Relaxed structures from a DFT study of Mn on Ta's site at the 1/2⟨111⟩ edge dislocation in Ta (Im-3m)

They can include metastable forms and reference structures, such as a clean host or a free molecule. Learned potentials proposed many of the starting structures, and made any amorphous part.

The defect in the dipole's cell (MnTa413), relaxed in PBEsol with the first 230 atoms held:
414
Lattice="32.7401 0 0 0.522 27.8847 -2.6796 0 0 8.0389" pbc="T T T"
Ta 11.855 17.828 -1.352
Ta 14.636 17.769 -1.359
Ta 6.124 22.392 -1.351
Ta 14.77 22.425 -1.352
Ta 9.01 22.459 -1.354
Ta 11.891 22.471 -1.352
Ta 20.839 26.683 -1.354
Ta 3.021 26.77 -1.357
Ta 6.016 26.922 -1.368
Ta 8.977 27.024 -1.365
Ta 6.289 17.736 -1.341
Ta 9.064 17.816 -1.35
Ta 17.841 26.846 -1.341
Ta 11.919 27.045 -1.347
Ta 14.866 26.98 -1.337
Ta 6.184 5.792 -0.051
Ta 9.29 5.956 -0.074
Ta 5.526 10.532 -0.064
Ta 8.22 10.731 -0.057
Ta 27.271 0.84 -0.009
Ta 24.329 0.877 -0.025
Ta 30.217 0.892 0.003
Ta 0.45 1.016 0.001
Ta 21.366 0.99 -0.026
Ta 18.372 1.148 -0.014
Ta 3.452 1.175 -0.011
Ta 6.456 1.334 -0.024
Ta 15.372 1.312 -0.002
Ta 9.433 1.44 -0.022
Ta 12.394 1.43 0
Ta 24.4 5.441 -0.013
Ta 27.278 5.415 -0.011
Ta 30.16 5.448 -0.01
Ta 0.31 5.53 -0.017
Ta 21.514 5.519 -0.007
Ta 3.221 5.647 -0.031
Ta 18.609 5.633 0.006
Ta 15.654 5.775 0.022
Ta 16.301 10.52 0.037
Ta 13.612 10.721 0.035
Ta 10.917 10.816 -0.008
Ta 8.166 15.443 -0.017
Ta 13.68 15.44 -0.005
Ta 10.923 15.487 -0.01
Ta 8.097 20.133 -0.005
Ta 13.757 20.134 -0.019
Ta 10.927 20.164 -0.012
Ta 5.075 24.625 -0.025
Ta 16.786 24.638 0.001
Ta 8.014 24.724 -0.022
Ta 13.852 24.733 -0.004
Ta 10.933 24.766 -0.014
Ta 12.561 5.95 0.053
Ta 7.46 8.271 1.176
Ta 10.058 8.4 1.231
Ta 26.304 3.124 1.326
Ta 29.222 3.143 1.336
Ta 23.382 3.18 1.318
Ta 32.152 3.226 1.341
Ta 20.44 3.291 1.316
Ta 2.375 3.358 1.334
Ta 17.459 3.445 1.331
Ta 5.379 3.523 1.317
Ta 14.437 3.62 1.349
Ta 8.407 3.675 1.308
Ta 11.422 3.705 1.332
Ta 2.052 7.918 1.29
Ta 4.8 8.064 1.252
Ta 7.261 13.045 1.297
Ta 10 13.134 1.318
Ta 15.557 17.735 1.316
Ta 7.211 17.77 1.335
Ta 9.994 17.827 1.328
Ta 12.784 17.816 1.326
Ta 7.087 22.419 1.327
Ta 15.732 22.398 1.326
Ta 9.971 22.469 1.326
Ta 12.85 22.462 1.329
Ta 1.018 26.662 1.331
Ta 4.022 26.824 1.318
Ta 18.84 26.792 1.334
Ta 15.854 26.941 1.343
Ta 7.006 26.964 1.311
Ta 9.959 27.041 1.319
Ta 12.899 27.032 1.338
Ta 17.931 8 1.388
Ta 15.235 8.176 1.435
Ta 15.479 12.982 1.357
Ta 12.756 13.113 1.352
Ta 12.629 8.385 1.503
Ta 4.202 5.692 2.644
Ta 7.202 5.856 2.614
Ta 10.363 5.958 2.646
Ta 6.424 10.602 2.617
Ta 9.121 10.777 2.63
Ta 28.251 0.848 2.677
Ta 22.357 0.944 2.652
Ta 25.311 0.855 2.658
Ta 31.204 0.927 2.684
Ta 1.449 1.067 2.677
Ta 19.371 1.094 2.661
Ta 4.454 1.229 2.664
Ta 16.371 1.258 2.674
Ta 7.45 1.376 2.654
Ta 13.385 1.398 2.68
Ta 10.42 1.453 2.664
Ta 25.359 5.426 2.667
Ta 28.238 5.42 2.67
Ta 22.477 5.488 2.669
Ta 31.122 5.47 2.668
Ta 1.277 5.566 2.659
Ta 19.581 5.592 2.681
Ta 16.645 5.724 2.694
Ta 13.601 5.907 2.734
Ta 17.199 10.456 2.713
Ta 14.51 10.66 2.716
Ta 11.815 10.803 2.696
Ta 6.336 15.366 2.664
Ta 14.595 15.405 2.675
Ta 9.084 15.467 2.664
Ta 11.843 15.481 2.672
Ta 6.216 20.083 2.682
Ta 9.04 20.15 2.671
Ta 14.699 20.112 2.657
Ta 11.871 20.161 2.666
Ta 17.771 24.595 2.679
Ta 6.058 24.664 2.655
Ta 8.988 24.746 2.66
Ta 14.828 24.707 2.678
Ta 11.906 24.763 2.67
Ta 8.321 8.349 3.827
Ta 5.696 8.124 3.917
Ta 27.276 3.122 4.009
Ta 21.424 3.248 3.995
Ta 24.357 3.154 4
Ta 30.196 3.165 4.017
Ta 0.395 3.265 4.02
Ta 3.371 3.411 4.008
Ta 18.457 3.39 4.005
Ta 6.389 3.582 3.99
Ta 15.448 3.561 4.022
Ta 9.412 3.696 3.997
Ta 12.428 3.689 4.02
Ta 2.975 7.963 3.957
Ta 10.906 8.393 4.021
Ta 5.456 12.93 3.983
Ta 16.379 12.921 4.033
Ta 8.17 13.087 3.979
Ta 10.92 13.139 4.009
Ta 13.668 13.081 4.038
Ta 8.136 17.797 4.011
Ta 10.925 17.831 4.008
Ta 13.711 17.797 4.004
Ta 5.159 22.36 4.012
Ta 8.049 22.442 4.005
Ta 13.809 22.446 4.009
Ta 16.695 22.367 4.003
Ta 10.931 22.473 4.006
Ta 2.019 26.716 4.007
Ta 19.839 26.737 4.01
Ta 5.021 26.875 3.994
Ta 16.845 26.896 4.022
Ta 7.993 26.998 3.992
Ta 10.939 27.048 4.005
Ta 13.882 27.01 4.021
Ta 18.849 7.953 4.055
Ta 16.126 8.109 4.093
Ta 13.497 8.335 4.184
Ta 26.291 0.843 5.343
Ta 23.344 0.906 5.332
Ta 20.37 1.039 5.337
Ta 17.372 1.202 5.349
Ta 5.456 1.284 5.339
Ta 8.444 1.413 5.335
Ta 26.318 5.417 5.347
Ta 29.198 5.43 5.35
Ta 23.439 5.462 5.347
Ta 32.085 5.498 5.346
Ta 2.246 5.605 5.333
Ta 5.189 5.74 5.317
Ta 8.249 5.922 5.276
Ta 4.627 10.466 5.299
Ta 7.32 10.672 5.3
Ta 10.018 10.806 5.327
Ta 7.25 15.409 5.342
Ta 10.004 15.482 5.346
Ta 12.814 20.15 5.343
Ta 15.638 20.085 5.333
Ta 9.983 20.16 5.349
Ta 4.088 24.581 5.337
Ta 7.038 24.697 5.336
Ta 9.961 24.76 5.342
Ta 29.233 0.866 5.36
Ta 32.195 0.968 5.363
Ta 2.45 1.121 5.352
Ta 11.407 1.449 5.353
Ta 14.378 1.357 5.36
Ta 20.549 5.554 5.356
Ta 17.63 5.677 5.368
Ta 14.644 5.837 5.394
Ta 11.507 5.959 5.377
Ta 15.404 10.589 5.397
Ta 12.712 10.77 5.39
Ta 15.508 15.362 5.352
Ta 12.762 15.465 5.354
Ta 7.156 20.11 5.358
Ta 15.805 24.675 5.359
Ta 12.879 24.753 5.352
Ta 9.189 8.391 6.52
Ta 3.892 8.011 6.624
Ta 6.586 8.191 6.572
Ta 25.331 3.135 6.682
Ta 28.249 3.129 6.692
Ta 22.405 3.211 6.675
Ta 31.172 3.193 6.699
Ta 1.382 3.31 6.697
Ta 19.451 3.338 6.679
Ta 4.373 3.466 6.682
Ta 16.456 3.501 6.696
Ta 7.401 3.637 6.664
Ta 10.419 3.708 6.684
Ta 13.432 3.663 6.708
Ta 19.771 7.909 6.722
Ta 6.357 12.991 6.659
Ta 14.575 13.037 6.719
Ta 9.083 13.117 6.666
Ta 11.839 13.132 6.7
Ta 17.023 8.051 6.76
Ta 14.357 8.252 6.83
Ta 11.758 8.401 6.805
Ta 25.496 17.112 -1.362
Ta 28.158 17.074 -1.397
Ta 22.82 17.298 -1.406
Ta 20.122 17.492 -1.39
Ta 17.396 17.649 -1.373
Ta 26.705 21.881 -1.385
Ta 23.567 22.048 -1.393
Ta 20.582 22.204 -1.372
Ta 17.662 22.33 -1.36
Ta 26.805 26.428 -1.357
Ta 23.838 26.525 -1.364
Ta 30.867 17.226 -1.321
Ta 0.824 17.426 -1.312
Ta 3.537 17.598 -1.325
Ta 29.982 21.974 -1.291
Ta 33.023 22.15 -1.324
Ta 3.221 22.283 -1.339
Ta 29.763 26.472 -1.339
Ta 32.753 26.607 -1.343
Ta 24.722 19.553 -0.177
Ta 22.093 19.772 -0.089
Ta 19.366 19.929 -0.057
Ta 24.496 10.095 -0.012
Ta 27.282 10.067 -0.012
Ta 30.069 10.097 -0.013
Ta 21.734 10.195 0.004
Ta 32.833 10.2 -0.029
Ta 2.824 10.348 -0.048
Ta 19 10.339 0.021
Ta 24.549 14.812 -0.038
Ta 27.286 14.76 -0.013
Ta 30.025 14.81 0.013
Ta 21.839 14.971 -0.034
Ta 32.736 14.97 0.009
Ta 2.702 15.149 0.001
Ta 19.135 15.148 -0.025
Ta 5.422 15.318 -0.013
Ta 16.42 15.313 -0.01
Ta 27.296 19.457 -0.019
Ta 2.483 19.924 0.036
Ta 5.274 20.048 0.007
Ta 16.578 20.051 -0.03
Ta 25.788 24.183 -0.028
Ta 28.795 24.178 0.003
Ta 22.766 24.321 -0.025
Ta 31.82 24.307 0.003
Ta 2.099 24.479 -0.013
Ta 19.755 24.494 -0.009
Ta 32.496 19.765 0.069
Ta 29.868 19.546 0.155
Ta 26.338 7.731 1.329
Ta 29.167 7.743 1.325
Ta 23.51 7.777 1.338
Ta 31.991 7.81 1.313
Ta 26.365 12.416 1.323
Ta 29.115 12.445 1.337
Ta 23.612 12.486 1.32
Ta 31.863 12.53 1.333
Ta 20.886 12.63 1.33
Ta 1.847 12.692 1.32
Ta 18.183 12.801 1.346
Ta 4.553 12.868 1.308
Ta 29.082 17.109 1.335
Ta 23.714 17.231 1.296
Ta 21.02 17.429 1.291
Ta 4.45 17.649 1.35
Ta 18.309 17.6 1.302
Ta 24.592 21.983 1.271
Ta 21.563 22.16 1.303
Ta 4.19 22.322 1.336
Ta 18.63 22.292 1.317
Ta 27.789 26.426 1.332
Ta 24.83 26.483 1.315
Ta 30.756 26.511 1.342
Ta 21.842 26.626 1.321
Ta 20.701 7.871 1.352
Ta 26.419 17.077 1.369
Ta 31.761 17.293 1.384
Ta 1.723 17.489 1.369
Ta 27.861 21.882 1.356
Ta 31.013 22.037 1.373
Ta 1.266 22.194 1.351
Ta 25.581 19.51 2.49
Ta 1.007 10.247 2.646
Ta 3.726 10.406 2.624
Ta 25.448 14.767 2.642
Ta 22.741 14.917 2.649
Ta 22.981 19.704 2.577
Ta 20.283 19.882 2.612
Ta 17.511 20.015 2.644
Ta 25.424 10.081 2.668
Ta 28.212 10.073 2.666
Ta 30.992 10.127 2.662
Ta 22.65 10.153 2.679
Ta 19.906 10.288 2.695
Ta 28.177 14.827 2.716
Ta 30.922 14.856 2.695
Ta 0.894 15.036 2.689
Ta 20.034 15.09 2.651
Ta 3.607 15.207 2.676
Ta 17.324 15.26 2.666
Ta 0.646 19.821 2.74
Ta 3.406 19.969 2.704
Ta 26.793 24.159 2.661
Ta 29.797 24.203 2.689
Ta 23.778 24.264 2.65
Ta 20.753 24.439 2.667
Ta 32.831 24.367 2.677
Ta 3.096 24.531 2.661
Ta 28.126 19.382 2.796
Ta 30.707 19.624 2.806
Ta 27.281 7.73 4.007
Ta 0.188 7.842 3.988
Ta 21.634 7.835 4.026
Ta 24.452 7.758 4.014
Ta 30.109 7.761 4.001
Ta 27.283 12.422 4.006
Ta 24.532 12.458 4.002
Ta 30.034 12.458 4.01
Ta 21.796 12.582 4.005
Ta 32.773 12.584 4.008
Ta 2.751 12.749 3.993
Ta 19.083 12.744 4.021
Mn 27.288 17.038 4.005
Ta 24.713 17.161 3.976
Ta 29.865 17.158 4.037
Ta 21.943 17.363 3.96
Ta 2.623 17.544 4.04
Ta 19.223 17.546 3.978
Ta 5.364 17.694 4.023
Ta 16.482 17.694 3.992
Ta 25.668 21.912 3.957
Ta 22.559 22.108 3.977
Ta 32.025 22.097 4.041
Ta 2.248 22.24 4.025
Ta 19.602 22.248 3.992
Ta 25.82 26.449 3.996
Ta 28.774 26.442 4.019
Ta 22.843 26.572 3.997
Ta 31.751 26.555 4.02
Ta 32.64 17.358 4.058
Ta 28.906 21.909 4.056
Ta 26.467 19.38 5.208
Ta 23.884 19.633 5.214
Ta 26.352 10.072 5.348
Ta 29.141 10.082 5.346
Ta 31.916 10.157 5.336
Ta 1.919 10.296 5.318
Ta 26.396 14.828 5.298
Ta 23.652 14.858 5.32
Ta 20.941 15.037 5.326
Ta 18.232 15.205 5.34
Ta 21.203 19.827 5.278
Ta 18.444 19.973 5.313
Ta 24.787 24.212 5.326
Ta 21.758 24.382 5.341
Ta 23.574 10.123 5.353
Ta 20.819 10.241 5.368
Ta 18.099 10.396 5.388
Ta 29.125 14.766 5.372
Ta 31.834 14.914 5.365
Ta 1.801 15.09 5.363
Ta 4.515 15.263 5.35
Ta 31.608 19.696 5.443
Ta 1.566 19.877 5.405
Ta 4.341 20.011 5.372
Ta 27.79 24.157 5.354
Ta 30.808 24.252 5.367
Ta 1.098 24.424 5.351
Ta 18.76 24.546 5.356
Ta 29.01 19.507 5.52
Ta 25.394 7.741 6.69
Ta 28.224 7.733 6.685
Ta 22.571 7.805 6.701
Ta 31.051 7.782 6.677
Ta 1.122 7.879 6.66
Ta 25.451 12.445 6.675
Ta 28.201 12.416 6.689
Ta 22.705 12.529 6.68
Ta 30.955 12.487 6.693
Ta 0.945 12.633 6.684
Ta 19.986 12.688 6.694
Ta 3.652 12.807 6.669
Ta 17.282 12.86 6.708

The defect in the dipole's cell (MnTa413, net moment 1.1 μB), relaxed in PBEsol with the first 229 atoms held:
414
Lattice="32.7401 0 0 0.522 27.8847 -2.6796 0 0 8.0389" pbc="T T T"
Ta 11.855 17.828 -1.352
Ta 14.636 17.769 -1.359
Ta 14.77 22.425 -1.352
Ta 9.01 22.459 -1.354
Ta 11.891 22.471 -1.352
Ta 6.016 26.922 -1.368
Ta 8.977 27.024 -1.365
Ta 6.289 17.736 -1.341
Ta 9.064 17.816 -1.35
Ta 11.919 27.045 -1.347
Ta 14.866 26.98 -1.337
Ta 6.184 5.792 -0.051
Ta 9.29 5.956 -0.074
Ta 5.526 10.532 -0.064
Ta 8.22 10.731 -0.057
Ta 6.456 1.334 -0.024
Ta 15.372 1.312 -0.002
Ta 9.433 1.44 -0.022
Ta 12.394 1.43 0
Ta 24.4 5.441 -0.013
Ta 30.16 5.448 -0.01
Ta 0.31 5.53 -0.017
Ta 21.514 5.519 -0.007
Ta 3.221 5.647 -0.031
Ta 18.609 5.633 0.006
Ta 15.654 5.775 0.022
Ta 24.496 10.09 -0.008
Ta 27.282 10.057 -0.012
Ta 30.071 10.093 -0.016
Ta 21.73 10.191 0.004
Ta 32.836 10.195 -0.029
Ta 2.827 10.346 -0.049
Ta 18.999 10.337 0.022
Ta 16.301 10.52 0.037
Ta 13.612 10.721 0.035
Ta 10.917 10.816 -0.008
Ta 5.425 15.317 -0.012
Ta 16.416 15.313 -0.011
Ta 8.166 15.443 -0.017
Ta 13.68 15.44 -0.005
Ta 10.923 15.487 -0.01
Ta 8.097 20.133 -0.005
Ta 13.757 20.134 -0.019
Ta 16.574 20.053 -0.031
Ta 10.927 20.164 -0.012
Ta 8.014 24.724 -0.022
Ta 13.852 24.733 -0.004
Ta 10.933 24.766 -0.014
Ta 12.561 5.95 0.053
Ta 7.46 8.271 1.176
Ta 10.058 8.4 1.231
Ta 20.44 3.291 1.316
Ta 2.375 3.358 1.334
Ta 17.459 3.445 1.331
Ta 5.379 3.523 1.317
Ta 14.437 3.62 1.349
Ta 8.407 3.675 1.308
Ta 11.422 3.705 1.332
Ta 26.337 7.727 1.329
Ta 29.168 7.74 1.324
Ta 23.509 7.775 1.338
Ta 31.992 7.807 1.313
Ta 2.052 7.918 1.29
Ta 4.8 8.064 1.252
Ta 20.884 12.626 1.33
Ta 1.853 12.686 1.319
Ta 18.179 12.797 1.345
Ta 4.556 12.866 1.307
Ta 7.261 13.045 1.297
Ta 10 13.134 1.318
Ta 15.557 17.735 1.316
Ta 7.211 17.77 1.335
Ta 9.994 17.827 1.328
Ta 12.784 17.816 1.326
Ta 7.087 22.419 1.327
Ta 15.732 22.398 1.326
Ta 9.971 22.469 1.326
Ta 12.85 22.462 1.329
Ta 15.854 26.941 1.343
Ta 7.006 26.964 1.311
Ta 9.959 27.041 1.319
Ta 12.899 27.032 1.338
Ta 20.7 7.869 1.353
Ta 17.931 8 1.388
Ta 15.235 8.176 1.435
Ta 15.479 12.982 1.357
Ta 12.756 13.113 1.352
Ta 12.629 8.385 1.503
Ta 4.202 5.692 2.644
Ta 7.202 5.856 2.614
Ta 10.363 5.958 2.646
Ta 1.011 10.242 2.645
Ta 3.728 10.404 2.624
Ta 6.424 10.602 2.617
Ta 9.121 10.777 2.63
Ta 4.454 1.229 2.664
Ta 16.371 1.258 2.674
Ta 7.45 1.376 2.654
Ta 13.385 1.398 2.68
Ta 10.42 1.453 2.664
Ta 25.359 5.426 2.667
Ta 22.477 5.488 2.669
Ta 31.122 5.47 2.668
Ta 1.277 5.566 2.659
Ta 19.581 5.592 2.681
Ta 16.645 5.724 2.694
Ta 13.601 5.907 2.734
Ta 25.423 10.071 2.669
Ta 28.213 10.061 2.667
Ta 30.996 10.12 2.661
Ta 22.649 10.151 2.679
Ta 19.905 10.285 2.695
Ta 17.199 10.456 2.713
Ta 14.51 10.66 2.716
Ta 11.815 10.803 2.696
Ta 17.322 15.259 2.665
Ta 6.336 15.366 2.664
Ta 14.595 15.405 2.675
Ta 9.084 15.467 2.664
Ta 11.843 15.481 2.672
Ta 9.04 20.15 2.671
Ta 14.699 20.112 2.657
Ta 11.871 20.161 2.666
Ta 8.988 24.746 2.66
Ta 14.828 24.707 2.678
Ta 11.906 24.763 2.67
Ta 8.321 8.349 3.827
Ta 5.696 8.124 3.917
Ta 3.371 3.411 4.008
Ta 18.457 3.39 4.005
Ta 6.389 3.582 3.99
Ta 15.448 3.561 4.022
Ta 9.412 3.696 3.997
Ta 12.428 3.689 4.02
Ta 27.281 7.724 4.008
Ta 0.189 7.84 3.988
Ta 21.633 7.833 4.026
Ta 24.45 7.754 4.015
Ta 30.111 7.757 4.001
Ta 2.975 7.963 3.957
Ta 10.906 8.393 4.021
Ta 2.755 12.745 3.994
Ta 19.079 12.739 4.021
Ta 5.456 12.93 3.983
Ta 16.379 12.921 4.033
Ta 8.17 13.087 3.979
Ta 10.92 13.139 4.009
Ta 13.668 13.081 4.038
Ta 16.476 17.695 3.991
Ta 8.136 17.797 4.011
Ta 10.925 17.831 4.008
Ta 13.711 17.797 4.004
Ta 8.049 22.442 4.005
Ta 13.809 22.446 4.009
Ta 10.931 22.473 4.006
Ta 16.845 26.896 4.022
Ta 7.993 26.998 3.992
Ta 10.939 27.048 4.005
Ta 13.882 27.01 4.021
Ta 18.849 7.953 4.055
Ta 16.126 8.109 4.093
Ta 13.497 8.335 4.184
Ta 17.372 1.202 5.349
Ta 5.456 1.284 5.339
Ta 8.444 1.413 5.335
Ta 29.198 5.43 5.35
Ta 23.439 5.462 5.347
Ta 32.085 5.498 5.346
Ta 2.246 5.605 5.333
Ta 5.189 5.74 5.317
Ta 8.249 5.922 5.276
Ta 26.352 10.06 5.348
Ta 29.143 10.073 5.346
Ta 31.918 10.155 5.336
Ta 1.921 10.292 5.318
Ta 4.627 10.466 5.299
Ta 7.32 10.672 5.3
Ta 10.018 10.806 5.327
Ta 18.225 15.203 5.339
Ta 7.25 15.409 5.342
Ta 10.004 15.482 5.346
Ta 12.814 20.15 5.343
Ta 15.638 20.085 5.333
Ta 9.983 20.16 5.349
Ta 7.038 24.697 5.336
Ta 9.961 24.76 5.342
Ta 11.407 1.449 5.353
Ta 14.378 1.357 5.36
Ta 20.549 5.554 5.356
Ta 17.63 5.677 5.368
Ta 14.644 5.837 5.394
Ta 11.507 5.959 5.377
Ta 23.571 10.117 5.355
Ta 20.815 10.236 5.369
Ta 18.097 10.394 5.388
Ta 15.404 10.589 5.397
Ta 12.712 10.77 5.39
Ta 4.518 15.263 5.351
Ta 15.508 15.362 5.352
Ta 12.762 15.465 5.354
Ta 7.156 20.11 5.358
Ta 15.805 24.675 5.359
Ta 12.879 24.753 5.352
Ta 9.189 8.391 6.52
Ta 3.892 8.011 6.624
Ta 6.586 8.191 6.572
Ta 1.382 3.31 6.697
Ta 19.451 3.338 6.679
Ta 4.373 3.466 6.682
Ta 16.456 3.501 6.696
Ta 7.401 3.637 6.664
Ta 10.419 3.708 6.684
Ta 13.432 3.663 6.708
Ta 25.393 7.737 6.691
Ta 28.225 7.728 6.686
Ta 22.569 7.802 6.701
Ta 31.052 7.78 6.677
Ta 1.123 7.877 6.66
Ta 19.771 7.909 6.722
Ta 19.98 12.682 6.695
Ta 3.656 12.804 6.67
Ta 17.279 12.858 6.708
Ta 6.357 12.991 6.659
Ta 14.575 13.037 6.719
Ta 9.083 13.117 6.666
Ta 11.839 13.132 6.7
Ta 17.023 8.051 6.76
Ta 14.357 8.252 6.83
Ta 11.758 8.401 6.805
Ta 25.496 17.127 -1.398
Ta 22.806 17.291 -1.403
Ta 20.108 17.487 -1.395
Ta 17.391 17.649 -1.373
Ta 23.586 22.037 -1.403
Ta 26.718 21.981 -1.357
Ta 20.586 22.205 -1.374
Ta 17.661 22.331 -1.361
Ta 26.806 26.433 -1.359
Ta 23.835 26.527 -1.371
Ta 20.841 26.681 -1.357
Ta 3.018 26.766 -1.354
Ta 28.184 17.146 -1.328
Ta 30.879 17.217 -1.303
Ta 0.837 17.421 -1.299
Ta 3.546 17.597 -1.32
Ta 29.937 21.96 -1.288
Ta 33.011 22.143 -1.315
Ta 3.218 22.283 -1.335
Ta 6.122 22.392 -1.35
Ta 29.758 26.451 -1.329
Ta 32.747 26.596 -1.337
Ta 17.843 26.844 -1.342
Ta 24.707 19.539 -0.193
Ta 22.079 19.771 -0.106
Ta 19.359 19.929 -0.061
Ta 27.271 0.834 -0.01
Ta 24.332 0.873 -0.029
Ta 30.214 0.888 0.007
Ta 0.446 1.01 0.004
Ta 21.369 0.985 -0.029
Ta 18.374 1.147 -0.015
Ta 3.45 1.173 -0.011
Ta 27.279 5.413 -0.011
Ta 24.547 14.81 -0.041
Ta 27.288 14.779 -0.014
Ta 30.027 14.82 0.015
Ta 21.831 14.962 -0.04
Ta 32.744 14.956 0.016
Ta 2.709 15.146 0.002
Ta 19.128 15.144 -0.025
Ta 27.305 19.626 0.006
Ta 2.493 19.925 0.04
Ta 5.279 20.05 0.009
Ta 28.761 24.124 0.035
Ta 25.762 24.207 -0.029
Ta 22.762 24.318 -0.031
Ta 31.809 24.285 0.017
Ta 2.093 24.472 -0.008
Ta 19.758 24.492 -0.012
Ta 5.072 24.624 -0.024
Ta 16.788 24.637 0
Ta 32.515 19.76 0.092
Ta 29.898 19.541 0.163
Ta 24.657 21.961 1.249
Ta 26.305 3.12 1.326
Ta 29.222 3.139 1.336
Ta 23.384 3.177 1.317
Ta 32.151 3.224 1.341
Ta 26.367 12.418 1.323
Ta 29.119 12.433 1.331
Ta 23.615 12.482 1.32
Ta 31.865 12.524 1.332
Ta 26.398 17.132 1.292
Ta 23.703 17.22 1.281
Ta 21.007 17.425 1.279
Ta 18.301 17.598 1.3
Mn 27.82 22.056 1.333
Ta 21.571 22.156 1.297
Ta 4.19 22.324 1.339
Ta 18.63 22.292 1.313
Ta 27.79 26.415 1.331
Ta 24.831 26.475 1.315
Ta 30.755 26.499 1.34
Ta 21.843 26.622 1.319
Ta 1.012 26.655 1.334
Ta 4.018 26.822 1.32
Ta 18.842 26.79 1.333
Ta 29.08 17.16 1.371
Ta 31.777 17.278 1.376
Ta 1.74 17.482 1.376
Ta 4.456 17.648 1.351
Ta 30.949 22.005 1.403
Ta 1.258 22.193 1.356
Ta 25.572 19.496 2.511
Ta 22.968 19.702 2.546
Ta 22.356 0.944 2.65
Ta 25.46 14.79 2.644
Ta 22.734 14.901 2.636
Ta 20.029 15.086 2.649
Ta 20.275 19.882 2.605
Ta 17.507 20.015 2.641
Ta 26.828 24.11 2.623
Ta 23.78 24.249 2.636
Ta 25.314 0.846 2.657
Ta 28.252 0.836 2.673
Ta 31.202 0.918 2.685
Ta 1.446 1.063 2.678
Ta 19.372 1.093 2.66
Ta 28.238 5.417 2.669
Ta 28.203 14.786 2.677
Ta 30.937 14.85 2.699
Ta 0.906 15.02 2.691
Ta 3.613 15.204 2.676
Ta 28.154 19.639 2.71
Ta 0.675 19.822 2.75
Ta 3.416 19.97 2.708
Ta 6.215 20.084 2.683
Ta 29.823 24.226 2.69
Ta 20.756 24.434 2.66
Ta 32.829 24.359 2.683
Ta 3.089 24.529 2.665
Ta 17.773 24.593 2.678
Ta 6.055 24.663 2.655
Ta 30.768 19.587 2.839
Ta 25.669 21.932 3.948
Ta 24.359 3.148 3.999
Ta 27.276 3.115 4.009
Ta 21.425 3.247 3.995
Ta 30.195 3.159 4.018
Ta 0.394 3.264 4.02
Ta 24.531 12.449 3.999
Ta 27.284 12.415 4.005
Ta 30.036 12.454 4.012
Ta 21.793 12.573 4.005
Ta 32.777 12.573 4.008
Ta 27.294 17.139 3.995
Ta 24.602 17.163 3.96
Ta 21.907 17.361 3.956
Ta 2.641 17.542 4.049
Ta 19.207 17.545 3.971
Ta 5.37 17.695 4.024
Ta 28.927 21.985 4.027
Ta 22.565 22.101 3.966
Ta 32.008 22.084 4.049
Ta 2.24 22.241 4.027
Ta 19.605 22.249 3.988
Ta 5.157 22.36 4.014
Ta 16.696 22.367 4.002
Ta 25.825 26.433 3.986
Ta 28.775 26.441 4.019
Ta 22.845 26.565 3.991
Ta 31.753 26.555 4.026
Ta 2.017 26.714 4.01
Ta 19.841 26.734 4.007
Ta 5.018 26.873 3.996
Ta 29.98 17.169 4.058
Ta 32.675 17.353 4.062
Ta 23.841 19.626 5.188
Ta 26.292 0.831 5.345
Ta 23.347 0.898 5.331
Ta 20.372 1.036 5.335
Ta 26.319 5.415 5.347
Ta 23.638 14.847 5.314
Ta 26.374 14.779 5.334
Ta 20.93 15.025 5.324
Ta 26.445 19.524 5.251
Ta 21.18 19.831 5.271
Ta 18.436 19.974 5.31
Ta 24.781 24.215 5.321
Ta 27.795 24.177 5.347
Ta 21.762 24.379 5.333
Ta 4.082 24.577 5.34
Ta 29.231 0.856 5.361
Ta 32.195 0.966 5.365
Ta 2.45 1.12 5.353
Ta 29.115 14.798 5.367
Ta 31.842 14.896 5.379
Ta 1.806 15.086 5.365
Ta 1.577 19.878 5.415
Ta 4.344 20.012 5.377
Ta 30.807 24.245 5.375
Ta 1.088 24.419 5.358
Ta 18.764 24.544 5.353
Ta 29.009 19.545 5.488
Ta 31.624 19.692 5.485
Ta 25.332 3.131 6.681
Ta 28.249 3.124 6.692
Ta 22.406 3.208 6.675
Ta 31.171 3.191 6.699
Ta 25.448 12.428 6.68
Ta 28.202 12.42 6.688
Ta 22.702 12.524 6.682
Ta 30.951 12.484 6.693
Ta 0.945 12.629 6.683
